Relaxed structures from a DFT study of Cu on Zn's site in ZnS (F-43m)

They can include metastable forms and reference structures, such as a clean host or a free molecule. Learned potentials proposed many of the starting structures, and made any amorphous part.

A periodic cell (CuS128Zn127, net moment 1 μB), relaxed in HSE06:
256
Lattice="-10.8506 10.8506 10.8506 10.8506 -10.8506 10.8506 10.8506 10.8506 -10.8506" pbc="T T T"
Zn 5.425 5.425 -5.426
Zn 8.14 8.14 -5.441
S 4.071 4.071 -4.065
S 9.496 4.076 -4.078
S 14.917 4.071 -4.069
S 6.786 6.786 -4.078
S 12.205 6.789 -4.083
S 4.075 9.497 -4.078
S 9.497 9.497 -4.085
S 6.789 12.205 -4.083
S 4.071 14.917 -4.069
Zn 5.435 2.717 -2.715
Zn 10.85 2.719 -2.716
Zn 16.271 2.716 -2.709
Zn 2.717 5.436 -2.715
Zn 8.143 5.432 -2.719
Zn 13.558 5.433 -2.72
Zn 5.432 8.143 -2.719
Zn 10.85 8.143 -2.723
Zn 2.719 10.85 -2.716
Zn 8.143 10.85 -2.723
Zn 5.433 13.558 -2.72
Zn 2.716 16.271 -2.709
S 4.086 1.362 -1.355
S 9.497 1.36 -1.357
S 14.911 1.359 -1.356
S 1.362 4.086 -1.355
S 6.79 4.077 -1.359
S 12.204 4.077 -1.36
S 4.077 6.79 -1.359
S 9.497 6.788 -1.361
S 1.36 9.497 -1.357
S 6.788 9.497 -1.361
S 4.077 12.204 -1.36
S 1.359 14.911 -1.356
Cu 0 0 0.002
Zn 5.437 0 0
Zn 10.85 0 0
Zn 16.264 0 0
Zn 2.743 2.743 -0.015
Zn 8.143 2.719 0
Zn 13.557 2.719 0
Zn 0 5.437 0
Zn 5.439 5.439 -0.003
Zn 10.85 5.433 0
Zn 2.719 8.143 0
Zn 8.144 8.144 -0.001
Zn 0 10.85 0
Zn 5.433 10.85 0
Zn 2.719 13.558 -0.001
Zn 0 16.264 0
S 1.367 1.367 1.278
S 6.79 1.359 1.356
S 12.204 1.36 1.357
S 17.615 1.362 1.354
S 4.086 4.086 1.355
S 9.497 4.077 1.359
S 14.911 4.077 1.358
S 1.359 6.79 1.356
S 6.791 6.791 1.36
S 12.204 6.788 1.361
S 4.077 9.497 1.359
S 9.497 9.497 1.361
S 1.36 12.204 1.357
S 6.788 12.204 1.361
S 4.077 14.911 1.358
S 1.362 17.615 1.354
Zn 2.704 0.007 2.666
Zn 8.143 -0.001 2.711
Zn 13.558 0 2.711
Zn 18.997 -0.008 2.666
Zn 0.007 2.704 2.666
Zn 5.43 2.716 2.709
Zn 10.851 2.719 2.716
Zn 16.265 2.717 2.714
Zn 2.716 5.43 2.709
Zn 8.143 5.433 2.72
Zn 13.558 5.432 2.719
Zn -0.001 8.143 2.711
Zn 5.433 8.143 2.72
Zn 10.85 8.143 2.723
Zn 2.719 10.851 2.716
Zn 8.143 10.85 2.723
Zn 0 13.558 2.711
Zn 5.432 13.558 2.719
Zn 2.717 16.266 2.714
Zn -0.008 18.997 2.666
S 1.35 -1.351 4.031
S 17.641 -1.355 4.046
S -1.351 1.35 4.031
S 4.059 1.354 4.045
S 1.354 4.059 4.045
S -1.355 17.641 4.046
S 9.496 -4.076 4.077
S 14.917 -4.071 4.069
S 6.786 -1.356 4.068
S 12.205 -1.357 4.068
S 9.496 1.357 4.068
S 14.914 1.356 4.068
S 6.784 4.071 4.069
S 12.204 4.076 4.077
S -1.357 6.786 4.068
S 4.071 6.784 4.069
S 9.496 6.789 4.083
S -4.076 9.496 4.077
S 1.357 9.496 4.068
S 6.789 9.496 4.083
S -1.357 12.205 4.068
S 4.076 12.204 4.078
S 1.356 14.915 4.068
Zn 5.425 -5.426 5.426
Zn 10.849 -5.434 5.44
Zn 2.705 -2.705 5.401
Zn 8.139 -2.713 5.427
Zn 13.563 -2.711 5.424
Zn 0 0 5.4
Zn 5.417 0.001 5.41
Zn 10.85 0 5.425
Zn 16.284 -0.001 5.41
Zn -2.705 2.705 5.401
Zn 2.71 2.71 5.409
Zn 8.138 2.711 5.424
Zn 13.561 2.713 5.427
Zn -5.426 5.425 5.426
Zn 0.001 5.417 5.41
Zn 5.425 5.425 5.424
Zn 10.852 5.433 5.44
Zn -2.713 8.139 5.427
Zn 2.711 8.138 5.424
Zn 8.146 8.146 5.449
Zn -5.434 10.849 5.44
Zn 0 10.85 5.425
Zn 5.433 10.852 5.44
Zn -2.711 13.563 5.424
Zn 2.713 13.562 5.427
Zn -0.001 16.284 5.41
S 9.496 -6.791 6.805
S 6.779 -4.067 6.782
S 12.207 -4.064 6.783
S 4.061 -1.355 6.767
S 9.493 -1.354 6.782
S 1.353 1.353 6.766
S 6.775 1.354 6.773
S 12.208 1.354 6.782
S -1.355 4.061 6.767
S 4.064 4.064 6.772
S 9.494 4.064 6.783
S -4.067 6.779 6.782
S 1.354 6.775 6.773
S 6.779 6.779 6.786
S 12.205 6.791 6.805
S -6.791 9.496 6.805
S -1.354 9.493 6.782
S 4.064 9.494 6.783
S 9.5 9.5 6.819
S -4.064 12.207 6.783
S 1.354 12.208 6.782
S 6.791 12.205 6.805
Zn 8.134 -5.42 8.142
Zn 5.417 -2.708 8.131
Zn 10.851 -2.708 8.14
Zn 2.707 0 8.128
Zn 8.131 0.001 8.134
Zn 0 2.708 8.128
Zn 5.418 2.707 8.131
Zn 10.85 2.708 8.14
Zn -2.708 5.418 8.131
Zn 2.707 5.418 8.132
Zn 8.133 5.415 8.136
Zn -5.421 8.135 8.142
Zn 0 8.131 8.134
Zn 5.415 8.133 8.136
Zn 2.707 10.85 8.14
Zn -2.708 10.851 8.14
Zn 10.843 -8.147 8.185
Zn 10.858 8.147 8.185
Zn -8.147 10.843 8.185
Zn 8.147 10.858 8.185
S 6.765 -6.765 9.495
S 4.059 -4.06 9.49
S 9.491 -4.061 9.495
S 1.353 -1.353 9.489
S 6.773 -1.354 9.491
S -1.354 1.353 9.489
S 4.062 1.353 9.49
S 9.49 1.353 9.494
S -4.06 4.059 9.49
S 1.353 4.062 9.49
S 6.773 4.06 9.492
S -6.765 6.765 9.495
S -1.354 6.774 9.491
S 4.06 6.774 9.492
S 9.488 6.764 9.496
S -4.061 9.491 9.495
S 1.353 9.49 9.494
S 6.764 9.488 9.496
S 9.484 -9.484 9.572
S -9.484 9.484 9.572
Zn 2.706 2.706 10.85
Zn 5.411 5.411 10.848
Zn 8.108 8.108 10.836
Zn 8.108 -8.109 10.865
Zn 5.411 -5.412 10.853
Zn 2.706 -2.706 10.851
Zn 8.131 -2.707 10.85
Zn 0 0 10.851
Zn 5.417 0 10.851
Zn -2.706 2.706 10.851
Zn 8.131 2.707 10.851
Zn -5.412 5.411 10.853
Zn 0 5.417 10.851
Zn -8.109 8.108 10.865
Zn -2.707 8.131 10.85
Zn 2.707 8.131 10.851
S 9.483 9.483 12.129
S 9.488 -6.764 12.205
S 6.774 -4.061 12.209
S 4.062 -1.353 12.212
S 9.49 -1.354 12.207
S 1.353 1.353 12.212
S 6.773 1.354 12.21
S -1.353 4.062 12.211
S 4.059 4.059 12.211
S 9.491 4.061 12.206
S -4.061 6.774 12.209
S 1.353 6.773 12.21
S 6.764 6.765 12.206
S -6.765 9.488 12.205
S -1.354 9.49 12.207
S 4.061 9.491 12.206
Zn 8.133 -5.415 13.565
Zn 5.418 -2.708 13.57
Zn 2.707 0 13.573
Zn 8.131 -0.001 13.567
Zn 0 2.707 13.573
Zn 5.417 2.707 13.571
Zn -2.708 5.418 13.57
Zn 2.707 5.418 13.571
Zn 8.134 5.42 13.559
Zn -5.415 8.133 13.565
Zn -0.001 8.131 13.567
Zn 5.42 8.135 13.559
S 6.779 -6.78 14.915
S 4.064 -4.064 14.929
S 1.353 -1.353 14.935
S -1.354 1.353 14.935
S 4.061 1.355 14.934
S -4.064 4.064 14.929
S 1.355 4.061 14.934
S 6.779 4.066 14.92
S -6.78 6.779 14.915
Zn 2.71 -2.71 16.292
Zn 0 0 16.301
Zn -2.71 2.71 16.292
Zn 2.704 2.704 16.3
S 1.35 1.35 17.669

A periodic cell (CuS128Zn127, charge -1), relaxed in HSE06:
256
Lattice="-10.8506 10.8506 10.8506 10.8506 -10.8506 10.8506 10.8506 10.8506 -10.8506" pbc="T T T"
S 9.494 9.493 -9.495
Zn 8.139 10.851 -8.139
S 9.492 6.781 -6.782
S 6.783 9.496 -6.783
Zn 8.137 8.136 -5.426
Zn 5.422 10.849 -5.422
Zn 5.423 16.274 -5.423
S 4.069 4.069 -4.069
S 9.492 4.069 -4.069
S 14.919 4.069 -4.069
S 6.781 6.782 -4.069
S 12.205 6.783 -4.067
S 4.072 9.497 -4.072
S 9.493 9.495 -4.068
S 6.781 12.208 -4.069
S 4.069 14.92 -4.069
Zn 5.426 2.713 -2.714
Zn 16.277 2.714 -2.713
Zn 2.712 5.435 -2.713
Zn 8.137 5.424 -2.714
Zn 13.565 5.427 -2.713
Zn 5.416 8.138 -2.712
Zn 10.85 8.139 -2.712
Zn 2.683 10.823 -2.684
Zn 8.132 10.85 -2.711
Zn 5.413 13.556 -2.705
Zn 2.705 16.264 -2.705
S 4.068 1.357 -1.355
S 9.495 1.356 -1.357
S 14.919 1.356 -1.357
S 1.355 4.072 -1.356
S 6.783 4.068 -1.355
S 12.206 4.069 -1.357
S 4.072 6.778 -1.354
S 9.493 6.782 -1.355
S 6.778 9.495 -1.356
S 4.063 12.207 -1.357
S 1.356 14.914 -1.357
S 1.346 9.505 -1.346
Zn 0 0 0
Zn 5.425 0 0
Zn 10.85 0 0
Zn 16.276 0 0
Zn 2.711 2.719 -0.001
Zn 8.139 2.712 0
Zn 13.562 2.712 0
Zn 0 5.444 0
Zn 5.422 5.428 -0.002
Zn 10.85 5.425 0
Zn 8.132 8.139 -0.001
Zn 2.683 8.167 -0.028
Cu -0.001 10.851 0
Zn 5.406 10.851 0
Zn 2.683 13.534 0.028
Zn 8.132 13.562 0.001
Zn 0 16.257 0
Zn 5.422 16.273 0.002
Zn 2.711 18.983 0.001
S -1.346 9.505 1.346
S 1.346 12.196 1.346
S 4.068 -1.357 1.356
S 9.494 -1.356 1.358
S 14.919 -1.356 1.358
S 1.355 1.357 1.356
S 6.782 1.356 1.358
S 12.206 1.356 1.358
S 17.632 1.357 1.356
S -1.356 4.072 1.356
S 4.068 4.07 1.358
S 9.495 4.069 1.358
S 14.918 4.068 1.355
S 1.356 6.788 1.357
S 6.781 6.782 1.358
S 12.208 6.782 1.356
S 4.063 9.494 1.357
S 9.493 9.495 1.356
S 6.778 12.206 1.356
S -1.357 14.914 1.357
S 4.072 14.923 1.354
S 1.355 17.629 1.356
Zn 5.426 -2.713 2.715
Zn 10.851 -2.711 2.719
Zn 16.277 -2.715 2.714
Zn 2.711 0 2.712
Zn 8.139 0.001 2.719
Zn 13.561 -0.001 2.719
Zn -0.001 2.719 2.711
Zn 5.424 2.714 2.714
Zn 10.849 2.711 2.719
Zn 16.274 2.713 2.715
Zn -2.713 5.435 2.713
Zn 2.704 5.437 2.705
Zn 8.136 5.426 2.714
Zn 13.564 5.424 2.715
Zn 5.413 8.146 2.705
Zn 10.851 8.139 2.712
Zn -0.028 8.167 2.684
Zn -2.684 10.823 2.684
Zn 2.683 10.879 2.684
Zn 8.132 10.852 2.711
Zn 0.028 13.534 2.684
Zn 5.416 13.564 2.713
Zn -2.705 16.264 2.705
Zn 2.712 16.267 2.713
Zn 0 18.983 2.711
S 4.068 -4.069 4.069
S 9.492 -4.069 4.07
S 14.919 -4.069 4.069
S 1.355 -1.357 4.069
S 6.781 -1.358 4.07
S 12.206 -1.356 4.073
S -1.356 1.357 4.069
S 4.067 1.355 4.068
S 9.494 1.356 4.073
S 14.919 1.358 4.07
S -4.069 4.069 4.069
S 1.357 4.07 4.069
S 6.781 4.069 4.069
S 12.208 4.069 4.07
S -1.355 6.779 4.072
S 4.069 6.782 4.069
S 9.495 6.783 4.068
S -4.072 9.497 4.072
S 1.357 9.494 4.063
S 6.781 9.493 4.069
S -1.357 12.208 4.063
S 4.072 12.205 4.072
S -4.069 14.92 4.069
S 1.354 14.923 4.072
Zn 5.427 -5.424 5.427
Zn 10.852 -5.422 5.429
Zn 2.714 -2.713 5.427
Zn 8.145 -2.705 5.437
Zn 13.563 -2.713 5.435
Zn 0 0 5.425
Zn 5.428 0.002 5.428
Zn 10.85 0 5.445
Zn -2.715 2.713 5.427
Zn 2.713 2.715 5.424
Zn 8.137 2.713 5.435
Zn 13.555 2.705 5.437
Zn -0.003 5.428 5.422
Zn 5.423 5.427 5.424
Zn 10.848 5.422 5.429
Zn -2.713 8.138 5.417
Zn 2.705 8.146 5.414
Zn 8.136 8.137 5.424
Zn -5.423 10.849 5.423
Zn 0 10.851 5.406
Zn 5.422 10.853 5.422
Zn -2.706 13.556 5.414
Zn 2.712 13.563 5.416
Zn -5.424 16.274 5.424
Zn 0.002 16.273 5.422
S 9.492 -6.781 6.782
S 6.781 -4.069 6.782
S 12.204 -4.072 6.779
S 4.069 -1.358 6.782
S 9.493 -1.357 6.788
S 1.357 1.356 6.782
S 6.778 1.354 6.779
S 12.207 1.357 6.788
S -1.356 4.068 6.783
S 4.068 4.069 6.782
S 9.496 4.072 6.779
S -4.069 6.782 6.782
S 1.357 6.782 6.781
S 6.781 6.782 6.782
S 12.208 6.781 6.782
S -6.783 9.496 6.783
S -1.356 9.495 6.779
S 4.068 9.493 6.781
S 9.495 9.493 6.782
S -4.069 12.209 6.781
S 1.355 12.206 6.779
S 6.783 12.206 6.783
Zn 10.851 -8.132 8.14
Zn 8.145 -5.414 8.146
Zn 5.437 -2.705 8.146
Zn 2.718 0.001 8.14
Zn 0 2.712 8.139
Zn 5.434 2.713 8.138
Zn -2.715 5.424 8.138
Zn 2.713 5.427 8.136
Zn 8.137 5.416 8.138
Zn -5.427 8.136 8.137
Zn -0.001 8.14 8.132
Zn 5.424 8.137 8.136
Zn 10.849 8.132 8.14
Zn -2.712 10.85 8.132
Zn -8.139 10.851 8.139
Zn 2.711 10.852 8.132
Zn 8.138 10.851 8.139
Zn 0 13.562 8.132
Zn 10.878 -2.684 8.167
Zn 8.167 0.028 8.167
Zn 10.822 2.684 8.167
S 9.494 -9.493 9.495
S 6.781 -6.781 9.493
S 4.069 -4.069 9.493
S 9.493 -4.063 9.494
S 1.357 -1.356 9.495
S 6.787 -1.357 9.494
S 9.504 1.346 9.505
S -1.358 1.356 9.495
S 4.072 1.356 9.495
S -4.07 4.069 9.493
S 1.357 4.069 9.495
S 6.778 4.072 9.497
S -6.782 6.781 9.493
S -1.356 6.782 9.494
S 4.067 6.783 9.496
S 9.494 6.778 9.495
S -9.495 9.493 9.495
S -4.069 9.495 9.494
S 1.355 9.495 9.494
S 6.782 9.493 9.495
Zn 2.718 2.711 10.85
Zn 8.166 2.684 10.823
Zn 5.428 5.422 10.849
Zn 8.139 8.132 10.85
Zn 8.139 -8.132 10.852
Zn 5.428 -5.422 10.853
Zn 2.718 -2.711 10.852
Zn 8.167 -2.684 10.879
Zn 0 0 10.851
Zn 5.444 0 10.851
Zn 0 5.425 10.851
Zn -2.712 8.139 10.851
Zn 2.711 8.139 10.851
S 6.778 -4.072 12.205
S 4.072 -1.356 12.207
S 1.357 1.356 12.207
S 6.787 1.357 12.208
S -1.358 4.069 12.206
S 4.069 4.069 12.209
S -4.068 6.783 12.206
S 1.355 6.782 12.208
S 6.781 6.781 12.209
Zn 5.434 -2.712 13.564
Zn 2.718 -0.001 13.562
Zn -0.001 2.712 13.562
Zn 5.437 2.705 13.556
Zn -2.714 5.427 13.565
Zn 2.714 5.424 13.564
S 4.068 -4.069 14.92
S 1.357 -1.356 14.919
S -1.358 1.356 14.919
S 4.069 1.358 14.92
S -4.069 4.069 14.92
S 1.355 4.068 14.918
Zn 2.713 -2.715 16.277
Zn 0 0 16.276
Zn -2.714 2.714 16.277
Zn 2.714 2.714 16.275
S 1.355 1.357 17.633

A periodic cell (CuS128Zn127, net moment 1 μB), relaxed in DD-r2SCAN (18.4% exact exchange):
256
Lattice="-10.7866 10.7866 10.7866 10.7866 -10.7866 10.7866 10.7866 10.7866 -10.7866" pbc="T T T"
Zn 5.393 5.393 -5.394
Zn 8.092 8.093 -5.408
S 9.44 4.052 -4.053
S 6.746 6.746 -4.054
S 12.133 6.749 -4.059
S 4.051 9.441 -4.053
S 9.441 9.441 -4.06
S 6.749 12.133 -4.059
S 4.047 4.047 -4.04
S 14.829 4.047 -4.045
S 4.046 14.829 -4.045
Zn 5.403 2.702 -2.698
Zn 10.785 2.703 -2.7
Zn 16.174 2.7 -2.692
Zn 2.701 5.404 -2.698
Zn 8.094 5.4 -2.702
Zn 13.478 5.401 -2.704
Zn 5.4 8.095 -2.702
Zn 10.786 8.095 -2.706
Zn 2.702 10.786 -2.7
Zn 8.094 10.787 -2.706
Zn 5.4 13.478 -2.704
Zn 2.699 16.175 -2.692
S 12.132 4.053 -1.351
S 9.441 6.748 -1.352
S 6.748 9.442 -1.352
S 4.053 12.132 -1.351
S 4.062 1.354 -1.346
S 9.441 1.353 -1.348
S 14.823 1.352 -1.347
S 1.354 4.062 -1.346
S 6.75 4.053 -1.35
S 4.052 6.75 -1.35
S 1.352 9.441 -1.348
S 1.351 14.823 -1.347
Cu -0.001 0 0.001
Zn 5.405 0 0.001
Zn 10.786 0 0.001
Zn 16.168 0 0.001
Zn 2.726 2.727 -0.014
Zn 8.095 2.704 0.001
Zn 13.477 2.704 0
Zn -0.001 5.405 0.001
Zn 5.407 5.408 -0.002
Zn 10.786 5.401 0.001
Zn 2.703 8.096 0.001
Zn 8.096 8.097 0
Zn -0.001 10.787 0.001
Zn 5.401 10.787 0.001
Zn 2.703 13.478 0
Zn -0.001 16.168 0.001
S 1.359 1.359 1.273
S 6.749 1.352 1.348
S 12.131 1.353 1.349
S 17.51 1.354 1.347
S 4.061 4.062 1.348
S 1.351 6.75 1.348
S 1.352 12.132 1.349
S 1.354 17.511 1.347
S 9.44 4.053 1.352
S 14.823 4.053 1.351
S 12.131 6.748 1.354
S 6.751 6.751 1.353
S 4.053 9.441 1.352
S 9.441 9.441 1.354
S 6.748 12.132 1.354
S 4.052 14.823 1.351
Zn 2.687 0.008 2.651
Zn 8.094 -0.001 2.695
Zn 13.478 0.001 2.695
Zn 18.885 -0.008 2.651
Zn 0.007 2.688 2.651
Zn 5.398 2.7 2.693
Zn 10.787 2.703 2.701
Zn 16.169 2.702 2.699
Zn 2.699 5.399 2.693
Zn 8.094 5.401 2.705
Zn 13.478 5.4 2.704
Zn -0.001 8.095 2.695
Zn 5.4 8.095 2.705
Zn 10.786 8.095 2.707
Zn 2.703 10.787 2.701
Zn 8.094 10.787 2.707
Zn 0 13.478 2.695
Zn 5.4 13.478 2.704
Zn 2.701 16.17 2.699
Zn -0.009 18.885 2.651
S 14.828 -4.047 4.046
S 1.342 -1.343 4.008
S 6.746 -1.348 4.045
S 12.132 -1.349 4.045
S 17.537 -1.346 4.022
S -1.343 1.343 4.008
S 4.035 1.346 4.022
S 9.44 1.349 4.045
S 14.826 1.348 4.045
S 1.346 4.036 4.022
S 6.744 4.047 4.046
S -1.349 6.747 4.045
S 4.046 6.744 4.046
S 1.349 9.44 4.045
S -1.35 12.133 4.045
S -4.048 14.829 4.046
S 1.348 14.827 4.045
S -1.347 17.537 4.022
S 9.44 -4.052 4.054
S 12.132 4.052 4.054
S 9.439 6.749 4.06
S -4.052 9.441 4.054
S 6.749 9.44 4.06
S 4.051 12.133 4.054
Zn 5.393 -5.393 5.395
Zn 10.785 -5.401 5.409
Zn 2.688 -2.689 5.37
Zn 8.091 -2.697 5.396
Zn 13.483 -2.695 5.392
Zn -0.001 0 5.369
Zn 5.385 0.001 5.379
Zn 10.786 0 5.394
Zn 16.187 -0.001 5.379
Zn -2.689 2.689 5.37
Zn 2.694 2.694 5.378
Zn 8.089 2.695 5.392
Zn 13.481 2.697 5.396
Zn -5.394 5.393 5.395
Zn 0.001 5.385 5.379
Zn 5.393 5.393 5.393
Zn 10.787 5.401 5.409
Zn -2.697 8.092 5.396
Zn 2.694 8.09 5.392
Zn 8.098 8.098 5.418
Zn -5.402 10.785 5.409
Zn -0.001 10.787 5.394
Zn 5.401 10.788 5.409
Zn -2.696 13.483 5.392
Zn 2.696 13.482 5.396
Zn -0.002 16.188 5.379
S 6.739 -4.042 6.742
S 12.134 -4.04 6.743
S 4.037 -1.347 6.728
S 9.437 -1.346 6.743
S 1.345 1.345 6.727
S 6.734 1.346 6.734
S 12.135 1.346 6.743
S -1.347 4.038 6.728
S 4.04 4.04 6.733
S 9.438 4.04 6.743
S -4.043 6.74 6.742
S 1.345 6.735 6.734
S 6.739 6.739 6.746
S -1.347 9.438 6.743
S 4.039 9.438 6.743
S -4.041 12.135 6.743
S 1.346 12.136 6.743
S 9.44 -6.751 6.765
S 12.132 6.751 6.765
S -6.751 9.44 6.765
S 9.443 9.444 6.779
S 6.75 12.133 6.765
Zn 10.778 -8.099 8.136
Zn 8.086 -5.388 8.094
Zn 5.385 -2.692 8.083
Zn 10.787 -2.692 8.092
Zn 2.691 0 8.08
Zn 8.083 0.001 8.087
Zn -0.001 2.692 8.08
Zn 5.386 2.692 8.084
Zn 10.785 2.692 8.092
Zn -2.692 5.386 8.083
Zn 2.691 5.386 8.084
Zn 8.084 5.383 8.089
Zn -5.389 8.087 8.094
Zn 0 8.084 8.087
Zn 5.382 8.085 8.089
Zn 10.794 8.099 8.136
Zn -8.099 10.779 8.136
Zn -2.692 10.787 8.092
Zn 2.691 10.786 8.092
Zn 8.098 10.795 8.136
S 6.724 -6.725 9.44
S 4.035 -4.035 9.435
S 9.434 -4.037 9.439
S 1.345 -1.345 9.434
S 6.733 -1.346 9.436
S -1.346 1.345 9.434
S 4.038 1.345 9.434
S 9.433 1.345 9.439
S -4.036 4.035 9.435
S 1.345 4.038 9.434
S 6.733 4.036 9.437
S -6.725 6.725 9.44
S -1.346 6.734 9.436
S 4.036 6.734 9.437
S 9.432 6.724 9.441
S -4.037 9.435 9.439
S 1.345 9.434 9.439
S 6.724 9.432 9.441
S 9.427 -9.427 9.515
S -9.428 9.428 9.515
Zn 8.059 -8.06 10.802
Zn 5.379 -5.379 10.79
Zn 2.689 -2.69 10.788
Zn 8.083 -2.691 10.787
Zn -0.001 0 10.787
Zn 5.385 0 10.787
Zn -2.691 2.69 10.788
Zn 2.689 2.69 10.786
Zn 8.083 2.691 10.788
Zn -5.38 5.379 10.79
Zn -0.001 5.386 10.787
Zn 5.378 5.379 10.784
Zn -8.06 8.06 10.802
Zn -2.692 8.083 10.787
Zn 2.691 8.083 10.788
Zn 8.059 8.06 10.772
S 9.432 -6.724 12.134
S 6.733 -4.036 12.138
S 4.038 -1.345 12.14
S 9.433 -1.345 12.136
S 1.345 1.345 12.141
S 6.733 1.346 12.139
S -1.346 4.038 12.14
S 4.035 4.035 12.14
S 9.434 4.037 12.135
S -4.037 6.734 12.138
S 1.345 6.734 12.139
S 6.724 6.725 12.135
S -6.725 9.432 12.134
S -1.346 9.434 12.136
S 4.036 9.435 12.135
S 9.427 9.427 12.06
Zn 8.084 -5.383 13.486
Zn 5.386 -2.692 13.49
Zn 2.691 0 13.494
Zn 8.083 -0.001 13.487
Zn 0 2.692 13.494
Zn 5.385 2.692 13.491
Zn -2.692 5.386 13.49
Zn 2.691 5.386 13.491
Zn 8.086 5.388 13.48
Zn -5.383 8.085 13.486
Zn -0.001 8.084 13.487
Zn 5.388 8.087 13.48
S 6.739 -6.739 14.828
S 4.04 -4.04 14.841
S 1.345 -1.345 14.848
S -1.346 1.345 14.848
S 4.037 1.347 14.847
S -4.041 4.04 14.841
S 1.346 4.038 14.847
S -6.74 6.739 14.828
Zn 2.694 -2.694 16.196
Zn -0.001 0 16.205
Zn -2.695 2.694 16.196
Zn 2.688 2.689 16.204
S 1.342 1.343 17.566
